Relaxed structures from a DFT study of P on Al's site at the 1/2⟨110⟩ 60° dislocation in Al (Fm-3m)

They can include metastable forms and reference structures, such as a clean host or a free molecule. Learned potentials proposed many of the starting structures, and made any amorphous part.

The defect in the dipole's cell (Al629P), relaxed in PBEsol with the first 423 atoms held:
630
Lattice="43.3893 0 -0.7098 1.2841 27.7781 0.7352 0 0 8.5178" pbc="T T T"
Al 25.912 0.876 -0.267
Al 20.826 1.059 -0.305
Al 22.583 3.271 -0.233
Al 24.313 5.518 -0.17
Al 21.109 7.94 -0.125
Al 22.811 10.21 -0.08
Al 24.48 12.485 -0.044
Al 26.127 14.764 -0.018
Al 29.335 19.42 0.063
Al 27.115 21.808 0.186
Al 3.698 10.674 0.251
Al 32.484 21.824 0.323
Al 28.861 24.051 0.342
Al 23.665 24.211 0.286
Al 25.457 26.413 0.371
Al 30.59 26.328 0.469
Al 34.118 24.101 0.629
Al 2.873 1.386 0.794
Al 4.491 3.717 0.83
Al 37.713 21.954 0.808
Al 39.265 24.295 0.781
Al 44.328 24.488 0.819
Al 41.233 19.77 0.943
Al 42.745 22.14 0.854
Al 8.019 1.49 0.991
Al 23.372 0.953 1.127
Al 18.273 1.177 1.109
Al 13.153 1.408 1.09
Al 9.747 3.768 1.118
Al 6.125 5.994 1.135
Al 36.403 19.545 1.119
Al 25.104 3.194 1.203
Al 20.053 3.373 1.179
Al 14.944 3.61 1.175
Al 21.814 5.596 1.242
Al 16.768 5.804 1.251
Al 11.492 6.012 1.274
Al 23.559 7.853 1.292
Al 18.676 8.045 1.302
Al 13.914 8.303 1.338
Al 9.278 8.399 1.398
Al 20.391 10.314 1.353
Al 15.6 10.571 1.396
Al 22.07 12.585 1.393
Al 17.28 12.84 1.433
Al 23.725 14.857 1.426
Al 31.666 19.453 1.421
Al 10.841 10.766 1.463
Al 12.485 13.056 1.479
Al 18.94 15.113 1.468
Al 14.131 15.335 1.505
Al 9.285 15.421 1.545
Al 25.39 17.122 1.455
Al 20.624 17.385 1.509
Al 15.8 17.611 1.541
Al 27.021 19.411 1.516
Al 2.543 26.828 1.519
Al 4.59 8.361 1.597
Al 6.091 10.733 1.584
Al 7.673 13.087 1.55
Al 4.438 15.35 1.617
Al 1.169 17.57 1.647
Al 6.042 17.709 1.586
Al 10.927 17.733 1.557
Al 22.338 19.655 1.564
Al 2.744 19.945 1.594
Al 17.502 19.881 1.586
Al 12.593 20.028 1.586
Al 7.667 20.05 1.58
Al 29.827 21.796 1.633
Al 24.432 21.901 1.617
Al 19.306 22.127 1.638
Al 4.342 22.299 1.57
Al 14.298 22.302 1.631
Al 9.317 22.37 1.6
Al 5.97 24.639 1.578
Al 7.621 26.969 1.622
Al 26.252 24.1 1.717
Al 21.102 24.333 1.704
Al 16.026 24.549 1.694
Al 10.992 24.67 1.651
Al 12.698 26.944 1.728
Al 28.019 26.343 1.823
Al 22.895 26.523 1.777
Al 17.784 26.762 1.766
Al 31.489 24.067 1.857
Al 35.144 21.873 2.079
Al 36.709 24.197 2.152
Al 41.802 24.394 2.223
Al 5.437 1.463 2.298
Al 43.678 19.864 2.326
Al 40.24 22.048 2.268
Al 7.12 3.751 2.441
Al 38.805 19.665 2.425
Al 20.826 1.059 2.534
Al 15.714 1.298 2.523
Al 10.59 1.477 2.476
Al 25.912 0.876 2.572
Al 22.583 3.271 2.606
Al 17.508 3.488 2.596
Al 12.357 3.721 2.583
Al 24.312 5.518 2.669
Al 19.304 5.694 2.663
Al 14.176 5.92 2.684
Al 8.78 6.023 2.666
Al 21.109 7.94 2.714
Al 16.274 8.166 2.736
Al 34.022 19.457 2.706
Al 11.592 8.408 2.785
Al 22.811 10.21 2.76
Al 17.988 10.436 2.791
Al 13.221 10.698 2.846
Al 24.48 12.485 2.796
Al 19.672 12.708 2.832
Al 26.127 14.764 2.822
Al 27.771 17.053 2.838
Al 6.946 8.365 2.88
Al 8.466 10.761 2.934
Al 14.886 12.964 2.875
Al 10.078 13.096 2.929
Al 21.332 14.981 2.868
Al 16.541 15.235 2.907
Al 11.711 15.399 2.942
Al 23.012 17.25 2.905
Al 18.22 17.507 2.947
Al 29.335 19.42 2.902
Al 5.264 13.044 3.023
Al 6.861 15.402 2.995
Al 3.602 17.651 3.031
Al 8.484 17.739 2.988
Al 13.367 17.689 2.969
Al 24.698 19.518 2.963
Al 19.935 19.776 2.998
Al 5.204 20.01 3.003
Al 15.051 19.967 3.008
Al 10.131 20.057 3.002
Al 27.115 21.808 3.026
Al 1.852 22.226 2.984
Al 6.83 22.35 3.002
Al 11.806 22.353 3.037
Al 3.457 24.572 2.968
Al 8.481 24.676 3.034
Al 5.082 26.911 2.983
Al 3.698 10.674 3.091
Al 2.017 15.271 3.087
Al 21.842 22.017 3.05
Al 16.796 22.224 3.058
Al 23.665 24.211 3.125
Al 18.557 24.448 3.121
Al 13.506 24.626 3.097
Al 10.161 26.978 3.105
Al 32.484 21.824 3.162
Al 28.861 24.051 3.181
Al 25.457 26.413 3.21
Al 20.337 26.644 3.191
Al 15.237 26.868 3.173
Al 30.59 26.328 3.308
Al 34.118 24.101 3.468
Al 2.873 1.386 3.633
Al 37.713 21.954 3.647
Al 39.265 24.295 3.62
Al 4.491 3.717 3.669
Al 42.745 22.14 3.694
Al 44.328 24.488 3.658
Al 8.019 1.49 3.83
Al 41.233 19.77 3.782
Al 18.273 1.177 3.948
Al 13.153 1.408 3.929
Al 23.372 0.953 3.966
Al 25.104 3.194 4.042
Al 20.053 3.373 4.018
Al 14.944 3.61 4.014
Al 9.747 3.768 3.958
Al 6.125 5.994 3.974
Al 36.403 19.545 3.958
Al 21.814 5.596 4.082
Al 16.768 5.804 4.09
Al 11.492 6.012 4.114
Al 23.559 7.853 4.131
Al 18.676 8.045 4.142
Al 13.914 8.303 4.177
Al 9.278 8.399 4.238
Al 20.391 10.314 4.192
Al 15.6 10.571 4.235
Al 22.07 12.585 4.233
Al 10.841 10.766 4.302
Al 17.28 12.84 4.272
Al 12.485 13.056 4.318
Al 23.725 14.857 4.265
Al 18.94 15.113 4.308
Al 14.131 15.335 4.344
Al 25.39 17.122 4.294
Al 20.624 17.385 4.349
Al 31.666 19.453 4.26
Al 4.59 8.361 4.436
Al 6.091 10.733 4.423
Al 7.673 13.087 4.389
Al 9.285 15.421 4.384
Al 15.8 17.611 4.38
Al 6.042 17.709 4.425
Al 10.927 17.733 4.397
Al 27.021 19.411 4.355
Al 22.338 19.655 4.403
Al 2.744 19.945 4.433
Al 17.502 19.881 4.426
Al 12.593 20.028 4.425
Al 7.667 20.05 4.419
Al 4.342 22.299 4.409
Al 9.317 22.37 4.44
Al 5.97 24.639 4.417
Al 2.543 26.828 4.358
Al 4.438 15.35 4.456
Al 1.169 17.57 4.487
Al 29.827 21.796 4.472
Al 24.432 21.901 4.456
Al 19.306 22.127 4.477
Al 14.298 22.302 4.47
Al 21.102 24.333 4.543
Al 16.026 24.549 4.533
Al 10.992 24.67 4.49
Al 7.621 26.969 4.461
Al 26.252 24.1 4.556
Al 22.895 26.523 4.617
Al 17.784 26.762 4.605
Al 12.698 26.944 4.567
Al 31.489 24.067 4.696
Al 28.019 26.343 4.662
Al 35.144 21.873 4.918
Al 36.709 24.197 4.991
Al 5.437 1.463 5.137
Al 40.24 22.048 5.107
Al 41.802 24.394 5.062
Al 43.678 19.864 5.165
Al 10.59 1.477 5.316
Al 7.12 3.751 5.281
Al 38.805 19.665 5.265
Al 25.912 0.876 5.411
Al 20.826 1.059 5.374
Al 15.714 1.298 5.362
Al 22.583 3.271 5.445
Al 17.508 3.488 5.436
Al 12.357 3.721 5.422
Al 24.312 5.518 5.508
Al 19.304 5.694 5.502
Al 14.176 5.92 5.523
Al 8.78 6.023 5.506
Al 34.022 19.457 5.545
Al 21.109 7.94 5.553
Al 16.274 8.166 5.576
Al 11.592 8.408 5.624
Al 22.811 10.21 5.599
Al 17.988 10.436 5.63
Al 24.48 12.485 5.635
Al 6.946 8.365 5.72
Al 13.221 10.698 5.685
Al 19.672 12.708 5.671
Al 14.886 12.964 5.714
Al 26.127 14.764 5.661
Al 21.332 14.981 5.707
Al 16.541 15.235 5.746
Al 27.771 17.053 5.677
Al 23.012 17.25 5.744
Al 29.335 19.42 5.742
Al 8.466 10.761 5.773
Al 10.078 13.096 5.768
Al 6.861 15.402 5.835
Al 11.711 15.399 5.781
Al 18.22 17.507 5.787
Al 8.484 17.739 5.827
Al 13.367 17.689 5.809
Al 24.698 19.518 5.802
Al 19.935 19.776 5.837
Al 5.204 20.01 5.842
Al 15.051 19.967 5.847
Al 10.131 20.057 5.841
Al 1.852 22.226 5.823
Al 6.83 22.35 5.841
Al 3.457 24.572 5.807
Al 5.082 26.911 5.823
Al 3.698 10.674 5.93
Al 5.264 13.044 5.863
Al 2.017 15.271 5.926
Al 3.602 17.651 5.871
Al 27.115 21.808 5.865
Al 21.842 22.017 5.889
Al 16.796 22.224 5.897
Al 11.806 22.353 5.877
Al 13.506 24.626 5.936
Al 8.481 24.676 5.873
Al 10.161 26.978 5.945
Al 32.484 21.824 6.002
Al 28.861 24.051 6.02
Al 23.665 24.211 5.965
Al 18.557 24.448 5.96
Al 25.457 26.413 6.049
Al 20.337 26.644 6.031
Al 15.237 26.868 6.012
Al 30.59 26.328 6.147
Al 34.118 24.101 6.307
Al 2.873 1.386 6.472
Al 4.491 3.717 6.508
Al 37.713 21.954 6.486
Al 42.745 22.14 6.533
Al 39.265 24.295 6.459
Al 44.328 24.488 6.497
Al 41.233 19.77 6.622
Al 8.019 1.49 6.669
Al 23.372 0.953 6.806
Al 18.273 1.177 6.787
Al 13.153 1.408 6.769
Al 9.747 3.768 6.797
Al 6.125 5.994 6.814
Al 36.403 19.545 6.797
Al 25.104 3.194 6.882
Al 20.053 3.373 6.858
Al 14.944 3.61 6.853
Al 21.814 5.596 6.921
Al 16.768 5.804 6.929
Al 11.493 6.012 6.953
Al 23.559 7.853 6.971
Al 18.676 8.045 6.981
Al 13.914 8.303 7.016
Al 20.391 10.314 7.032
Al 9.278 8.399 7.077
Al 15.6 10.571 7.074
Al 10.841 10.766 7.142
Al 22.07 12.585 7.072
Al 17.28 12.84 7.112
Al 23.725 14.857 7.105
Al 18.94 15.113 7.147
Al 25.39 17.122 7.134
Al 31.666 19.453 7.1
Al 7.673 13.087 7.228
Al 12.485 13.056 7.157
Al 14.131 15.335 7.183
Al 9.285 15.421 7.223
Al 20.624 17.385 7.188
Al 15.8 17.611 7.219
Al 10.927 17.733 7.236
Al 27.021 19.411 7.194
Al 22.338 19.655 7.243
Al 4.342 22.299 7.248
Al 2.543 26.828 7.197
Al 4.59 8.361 7.275
Al 6.091 10.733 7.262
Al 4.438 15.35 7.295
Al 1.169 17.57 7.326
Al 6.042 17.709 7.265
Al 2.744 19.945 7.273
Al 17.502 19.881 7.265
Al 12.593 20.028 7.264
Al 7.667 20.05 7.258
Al 29.827 21.796 7.312
Al 24.432 21.901 7.295
Al 19.306 22.127 7.316
Al 14.298 22.302 7.31
Al 9.317 22.37 7.279
Al 5.97 24.639 7.256
Al 10.992 24.67 7.33
Al 7.621 26.969 7.301
Al 26.252 24.1 7.396
Al 21.102 24.333 7.382
Al 16.026 24.549 7.372
Al 17.784 26.762 7.445
Al 12.698 26.944 7.406
Al 31.489 24.067 7.536
Al 28.019 26.343 7.502
Al 22.895 26.523 7.456
Al 35.144 21.873 7.758
Al 36.709 24.197 7.831
Al 40.24 22.048 7.947
Al 41.802 24.394 7.901
Al 5.437 1.463 7.977
Al 43.678 19.864 8.005
Al 7.12 3.751 8.12
Al 38.805 19.665 8.104
Al 15.714 1.298 8.202
Al 10.59 1.477 8.155
Al 17.508 3.488 8.275
Al 12.357 3.721 8.262
Al 19.304 5.694 8.341
Al 8.78 6.023 8.345
Al 14.176 5.92 8.362
Al 16.274 8.166 8.415
Al 34.022 19.457 8.385
Al 11.592 8.408 8.464
Al 17.988 10.436 8.47
Al 13.221 10.698 8.524
Al 19.672 12.708 8.511
Al 21.332 14.981 8.546
Al 27.771 17.053 8.516
Al 6.946 8.365 8.559
Al 8.466 10.761 8.613
Al 14.886 12.964 8.553
Al 10.078 13.096 8.607
Al 16.541 15.235 8.586
Al 11.711 15.399 8.621
Al 23.012 17.25 8.583
Al 18.22 17.507 8.626
Al 13.367 17.689 8.648
Al 24.698 19.518 8.641
Al 3.457 24.572 8.647
Al 5.264 13.044 8.702
Al 6.861 15.402 8.674
Al 3.602 17.651 8.71
Al 8.484 17.739 8.667
Al 19.935 19.776 8.677
Al 5.204 20.01 8.681
Al 15.051 19.967 8.687
Al 10.131 20.057 8.68
Al 21.842 22.017 8.728
Al 1.852 22.226 8.663
Al 16.796 22.224 8.737
Al 6.83 22.35 8.681
Al 11.806 22.353 8.716
Al 8.481 24.676 8.713
Al 5.082 26.911 8.662
Al 2.017 15.271 8.766
Al 18.557 24.448 8.8
Al 13.506 24.626 8.776
Al 10.161 26.978 8.784
Al 20.337 26.644 8.87
Al 15.237 26.868 8.852
Al 42.277 10.451 -0.291
Al 39.006 12.639 -0.264
Al 30.989 0.851 -0.162
Al 27.62 3.15 -0.19
Al 40.747 8.049 -0.199
Al 37.435 10.238 -0.193
Al 34.182 12.452 -0.163
Al 36.064 0.995 -0.058
Al 32.643 3.185 -0.116
Al 37.664 3.339 -0.068
Al 29.299 5.447 -0.138
Al 34.271 5.526 -0.104
Al 39.244 5.682 -0.108
Al 26.021 7.792 -0.124
Al 30.952 7.766 -0.118
Al 35.863 7.866 -0.126
Al 27.687 10.086 -0.097
Al 32.578 10.103 -0.132
Al 29.33 12.395 -0.086
Al 30.942 14.73 -0.089
Al 41.151 1.19 -0.003
Al 42.73 3.524 -0.03
Al 2.206 8.271 0.344
Al 0.893 5.864 0.652
Al 35.736 26.433 0.667
Al 40.842 26.634 0.754
Al 42.991 15.169 1.013
Al 39.718 17.364 1.042
Al 41.419 12.756 1.094
Al 38.173 14.947 1.139
Al 28.45 0.842 1.194
Al 43.187 8.152 1.163
Al 39.858 10.342 1.183
Al 36.596 12.537 1.211
Al 34.914 17.141 1.21
Al 33.527 0.909 1.318
Al 30.133 3.144 1.266
Al 35.151 3.255 1.335
Al 26.807 5.467 1.263
Al 31.79 5.472 1.301
Al 36.757 5.6 1.32
Al 41.751 5.773 1.322
Al 28.486 7.763 1.3
Al 33.416 7.81 1.297
Al 38.312 7.953 1.256
Al 25.246 10.131 1.331
Al 30.134 10.077 1.311
Al 35.011 10.158 1.261
Al 31.756 12.412 1.304
Al 33.351 14.768 1.275
Al 38.606 1.093 1.395
Al 40.189 3.428 1.367
Al 26.903 12.419 1.358
Al 28.535 14.722 1.372
Al 30.148 17.056 1.366
Al 2.85 12.971 1.669
Al 1.296 10.568 1.762
Al 33.173 26.356 2.001
Al 1.898 3.621 2.146
Al 38.295 26.532 2.141
Al 0.312 1.289 2.159
Al 3.464 5.944 2.216
Al 43.387 26.733 2.198
Al 43.827 12.866 2.45
Al 42.133 17.472 2.403
Al 42.276 10.45 2.548
Al 40.58 15.058 2.495
Al 37.314 17.245 2.538
Al 27.621 3.15 2.65
Al 39.007 12.64 2.574
Al 35.762 14.84 2.63
Al 30.992 0.851 2.677
Al 32.645 3.187 2.724
Al 29.301 5.45 2.701
Al 34.277 5.534 2.74
Al 39.247 5.68 2.738
Al 26.021 7.792 2.714
Al 30.959 7.768 2.726
Al 35.87 7.876 2.721
Al 40.75 8.049 2.65
Al 27.688 10.086 2.742
Al 32.578 10.105 2.713
Al 37.433 10.233 2.659
Al 34.181 12.453 2.686
Al 32.523 17.081 2.716
Al 36.065 0.996 2.783
Al 41.15 1.191 2.839
Al 37.661 3.346 2.78
Al 42.73 3.524 2.809
Al 29.33 12.395 2.754
Al 30.941 14.729 2.75
Al 2.205 8.27 3.183
Al 0.892 5.863 3.492
Al 35.737 26.434 3.505
Al 40.842 26.634 3.593
Al 41.416 12.755 3.934
Al 42.991 15.171 3.852
Al 39.718 17.365 3.882
Al 28.448 0.842 4.034
Al 43.188 8.15 4.004
Al 39.867 10.347 4.023
Al 36.596 12.545 4.05
Al 38.173 14.944 3.981
Al 34.915 17.141 4.049
Al 30.134 3.145 4.105
Al 26.808 5.466 4.101
Al 31.787 5.473 4.141
Al 28.486 7.762 4.138
Al 33.436 7.81 4.147
Al 38.301 7.961 4.105
Al 35.02 10.146 4.113
Al 31.758 12.412 4.144
Al 33.35 14.768 4.116
Al 33.528 0.911 4.156
Al 38.606 1.093 4.233
Al 35.155 3.256 4.177
Al 40.187 3.431 4.208
Al 36.741 5.63 4.172
Al 41.75 5.771 4.162
Al 25.246 10.131 4.17
Al 30.135 10.075 4.153
Al 26.903 12.419 4.197
Al 28.536 14.722 4.212
Al 30.147 17.056 4.206
Al 2.85 12.97 4.509
Al 1.296 10.567 4.601
Al 33.172 26.356 4.84
Al 0.312 1.289 4.999
Al 1.9 3.62 4.986
Al 38.295 26.531 4.981
Al 43.388 26.733 5.038
Al 3.462 5.944 5.055
Al 42.132 17.473 5.243
Al 43.826 12.867 5.289
Al 40.581 15.061 5.333
Al 42.284 10.453 5.387
Al 39.003 12.635 5.414
Al 37.315 17.245 5.377
Al 30.989 0.85 5.516
Al 27.62 3.149 5.488
Al 29.294 5.447 5.54
Al 40.757 8.049 5.486
Al 37.438 10.236 5.487
Al 34.181 12.46 5.521
Al 35.761 14.85 5.469
Al 36.065 0.99 5.623
Al 32.646 3.185 5.563
Al 37.659 3.341 5.613
Al 42.725 3.525 5.648
Al 34.271 5.526 5.579
Al 39.225 5.694 5.576
Al 26.02 7.792 5.554
Al 30.957 7.763 5.561
P 35.783 7.824 5.642
Al 27.688 10.085 5.581
Al 32.585 10.098 5.553
Al 29.332 12.394 5.594
Al 30.941 14.73 5.59
Al 32.523 17.082 5.555
Al 41.152 1.189 5.676
Al 2.206 8.271 6.022
Al 0.894 5.862 6.33
Al 35.736 26.433 6.345
Al 40.842 26.633 6.432
Al 42.993 15.17 6.692
Al 39.718 17.366 6.722
Al 43.189 8.151 6.843
Al 41.416 12.755 6.772
Al 38.174 14.944 6.818
Al 28.45 0.841 6.873
Al 30.132 3.143 6.945
Al 26.807 5.466 6.942
Al 38.28 7.961 6.921
Al 35.026 10.139 6.929
Al 39.865 10.341 6.862
Al 36.596 12.543 6.888
Al 34.915 17.142 6.888
Al 33.527 0.909 6.995
Al 35.151 3.25 7.012
Al 40.185 3.428 7.044
Al 31.785 5.468 6.977
Al 36.743 5.602 7.002
Al 41.75 5.773 6.999
Al 28.485 7.762 6.976
Al 33.416 7.801 6.98
Al 25.245 10.131 7.009
Al 30.135 10.076 6.99
Al 26.903 12.419 7.036
Al 31.757 12.412 6.982
Al 33.35 14.769 6.953
Al 30.148 17.056 7.045
Al 38.606 1.092 7.071
Al 28.535 14.722 7.05
Al 2.85 12.97 7.347
Al 1.297 10.568 7.441
Al 33.173 26.356 7.679
Al 0.312 1.288 7.837
Al 1.9 3.62 7.825
Al 38.295 26.532 7.82
Al 3.462 5.945 7.894
Al 43.388 26.733 7.877
Al 43.826 12.867 8.127
Al 42.133 17.473 8.082
Al 40.58 15.06 8.172
Al 37.315 17.245 8.216
Al 35.763 14.84 8.309
Al 32.522 17.083 8.395

The defect in the perfect supercell (Al242P), relaxed in PBEsol with the first 39 atoms held:
243
Lattice="22.1298 0 1.4196 12.2943 20.8642 1.4196 0 0 8.5178" pbc="T T T"
Al 7.377 6.955 1.42
Al 9.016 9.273 1.42
Al 8.196 4.637 2.839
Al 9.836 6.955 2.839
Al 6.557 9.273 2.839
Al 11.475 9.273 2.839
Al 18.032 11.591 2.839
Al 22.949 11.591 2.839
Al 19.671 13.91 2.839
Al 21.31 16.228 2.839
Al 7.377 6.955 4.259
Al 9.016 9.273 4.259
Al 20.491 11.591 4.259
Al 25.408 11.591 4.259
Al 22.13 13.91 4.259
Al 8.196 4.637 5.679
Al 9.836 6.955 5.679
Al 6.557 9.273 5.679
Al 11.475 9.273 5.679
Al 18.032 11.591 5.679
Al 22.949 11.591 5.679
Al 19.671 13.91 5.679
Al 21.31 16.228 5.679
Al 7.377 6.955 7.098
Al 9.016 9.273 7.098
Al 20.491 11.591 7.098
Al 25.408 11.591 7.098
Al 22.13 13.91 7.098
Al 8.196 4.637 8.518
Al 9.836 6.955 8.518
Al 6.557 9.273 8.518
Al 11.475 9.273 8.518
Al 18.032 11.591 8.518
Al 22.949 11.591 8.518
Al 19.671 13.91 8.518
Al 21.31 16.228 8.518
Al 20.491 11.591 9.937
Al 25.408 11.591 9.937
Al 22.13 13.91 9.937
Al 2.442 0.003 1.419
Al 7.374 0.002 1.419
Al 12.302 -0.001 1.419
Al 22.104 0.001 1.42
Al 4.089 2.321 1.421
Al 9.017 2.319 1.42
Al 13.943 2.315 1.417
Al 18.868 2.294 1.41
Al 5.733 4.643 1.421
Al 10.659 4.637 1.419
Al 15.582 4.632 1.417
Al 17.215 6.949 1.417
Al 12.295 6.951 1.42
Al 13.935 9.273 1.419
Al 10.652 11.593 1.42
Al 15.571 11.592 1.419
Al 12.29 13.915 1.419
Al 13.924 16.233 1.419
Al 4.91 0.002 2.841
Al 9.838 -0.001 2.839
Al 14.774 -0.002 2.835
Al 19.671 0 2.838
Al 1.63 2.316 2.84
Al 6.554 2.321 2.841
Al 11.479 2.32 2.838
Al 16.403 2.313 2.834
Al 21.3 2.308 2.836
Al 3.276 4.638 2.838
Al 13.119 4.635 2.838
Al 18.042 4.622 2.836
Al 22.943 4.631 2.838
Al 19.676 6.949 2.84
Al 4.918 6.957 2.841
Al 14.755 6.951 2.839
Al 24.589 6.952 2.84
Al 16.396 9.27 2.839
Al 21.311 9.27 2.839
Al 26.229 9.274 2.839
Al 8.197 11.594 2.838
Al 13.111 11.595 2.841
Al 27.867 11.592 2.84
Al 9.83 13.916 2.842
Al 14.75 13.913 2.841
Al 24.589 13.909 2.841
Al 29.506 13.913 2.838
Al 11.463 16.243 2.837
Al 16.388 16.228 2.841
Al 26.234 16.226 2.84
Al 31.141 16.231 2.837
Al 18.028 18.545 2.838
Al 22.953 18.545 2.84
Al 27.872 18.543 2.837
Al 13.102 18.551 2.835
Al 32.77 18.57 2.826
Al 29.539 20.86 2.827
Al 2.443 0.002 4.262
Al 7.375 0.001 4.259
Al 12.304 -0.002 4.258
Al 17.224 0 4.259
Al 22.118 0 4.259
Al 4.09 2.322 4.259
Al 9.018 2.32 4.259
Al 13.943 2.314 4.26
Al 18.856 2.312 4.257
Al 5.735 4.639 4.259
Al 10.658 4.638 4.259
Al 15.582 4.631 4.258
Al 20.493 4.624 4.259
Al 17.218 6.949 4.257
Al 12.297 6.954 4.258
Al 22.127 6.954 4.257
Al 13.931 9.274 4.259
Al 18.858 9.27 4.259
Al 23.768 9.274 4.259
Al 10.649 11.594 4.259
Al 15.575 11.59 4.259
Al 12.288 13.915 4.26
Al 17.211 13.911 4.26
Al 27.047 13.911 4.26
Al 13.924 16.233 4.261
Al 18.848 16.227 4.259
Al 23.772 16.226 4.259
Al 28.691 16.233 4.26
Al 15.564 18.549 4.259
Al 20.488 18.545 4.259
Al 25.417 18.543 4.26
Al 30.339 18.559 4.251
Al 4.911 0.001 5.68
Al 9.839 -0.001 5.679
Al 19.672 0.003 5.68
Al 1.631 2.318 5.682
Al 6.554 2.32 5.678
Al 11.479 2.319 5.679
Al 16.403 2.312 5.683
Al 21.3 2.308 5.682
Al 3.274 4.638 5.677
Al 13.119 4.636 5.677
Al 18.043 4.623 5.681
Al 22.945 4.631 5.678
Al 19.676 6.948 5.676
Al 4.917 6.955 5.677
Al 14.757 6.951 5.677
Al 24.59 6.953 5.677
Al 16.395 9.27 5.678
Al 21.31 9.27 5.68
Al 26.23 9.271 5.678
Al 8.196 11.595 5.68
Al 13.11 11.595 5.679
Al 27.869 11.589 5.678
Al 9.831 13.917 5.678
Al 14.751 13.913 5.679
Al 24.59 13.906 5.677
Al 29.509 13.909 5.68
Al 11.463 16.244 5.683
Al 16.387 16.229 5.679
Al 26.23 16.225 5.679
Al 31.143 16.242 5.678
Al 18.028 18.545 5.68
Al 22.953 18.543 5.678
Al 27.878 18.547 5.678
Al 13.102 18.551 5.683
Al 32.781 18.554 5.68
Al 2.443 0.003 7.099
Al 7.375 0 7.099
Al 22.105 0.002 7.103
Al 4.095 2.321 7.1
Al 9.017 2.316 7.097
Al 13.943 2.315 7.099
Al 18.866 2.295 7.107
Al 5.734 4.642 7.098
Al 10.659 4.638 7.098
Al 15.583 4.631 7.099
Al 20.494 4.631 7.1
Al 17.216 6.949 7.099
Al 12.296 6.952 7.096
Al 22.131 6.952 7.098
Al 13.936 9.273 7.098
Al 18.855 9.271 7.098
Al 23.769 9.272 7.097
Al 10.653 11.595 7.099
Al 15.571 11.591 7.099
Al 12.291 13.915 7.1
Al 17.211 13.913 7.098
Al 27.048 13.912 7.097
Al 13.925 16.232 7.101
Al 18.848 16.228 7.099
Al 23.774 16.223 7.098
Al 28.693 16.233 7.098
Al 15.564 18.55 7.101
Al 20.49 18.545 7.097
Al 25.419 18.544 7.096
Al 30.34 18.558 7.105
Al 27.07 20.861 7.101
Al 4.911 0.002 8.517
Al 9.839 0.001 8.517
P 19.735 0.034 8.517
Al 1.629 2.321 8.514
Al 6.553 2.32 8.518
Al 11.479 2.319 8.517
Al 16.414 2.305 8.516
Al 21.302 2.316 8.518
Al 3.275 4.639 8.521
Al 13.122 4.632 8.517
Al 18.042 4.629 8.518
Al 22.945 4.63 8.519
Al 4.918 6.955 8.519
Al 14.756 6.954 8.516
Al 19.675 6.956 8.517
Al 24.588 6.953 8.518
Al 16.394 9.27 8.518
Al 21.311 9.272 8.517
Al 26.227 9.273 8.518
Al 8.196 11.592 8.518
Al 13.113 11.594 8.518
Al 27.866 11.593 8.518
Al 9.831 13.908 8.519
Al 14.75 13.91 8.52
Al 24.588 13.909 8.516
Al 29.505 13.912 8.517
Al 11.464 16.234 8.518
Al 16.384 16.232 8.518
Al 26.232 16.224 8.514
Al 31.141 16.23 8.52
Al 18.027 18.545 8.519
Al 22.953 18.545 8.517
Al 27.873 18.541 8.519
Al 13.096 18.557 8.521
Al 32.769 18.57 8.532
Al 24.597 20.862 8.519
Al 29.54 20.861 8.525
Al 20.494 4.633 9.934
Al 22.131 6.952 9.938
Al 18.853 9.27 9.937
Al 23.77 9.27 9.937
Al 17.21 13.912 9.939
Al 27.048 13.911 9.936
Al 18.847 16.227 9.938
Al 23.773 16.222 9.937
Al 28.694 16.237 9.936
Al 20.49 18.549 9.938
Al 25.41 18.543 9.936
Al 15.564 18.55 9.937
Al 30.334 18.553 9.937
Al 27.061 20.861 9.937
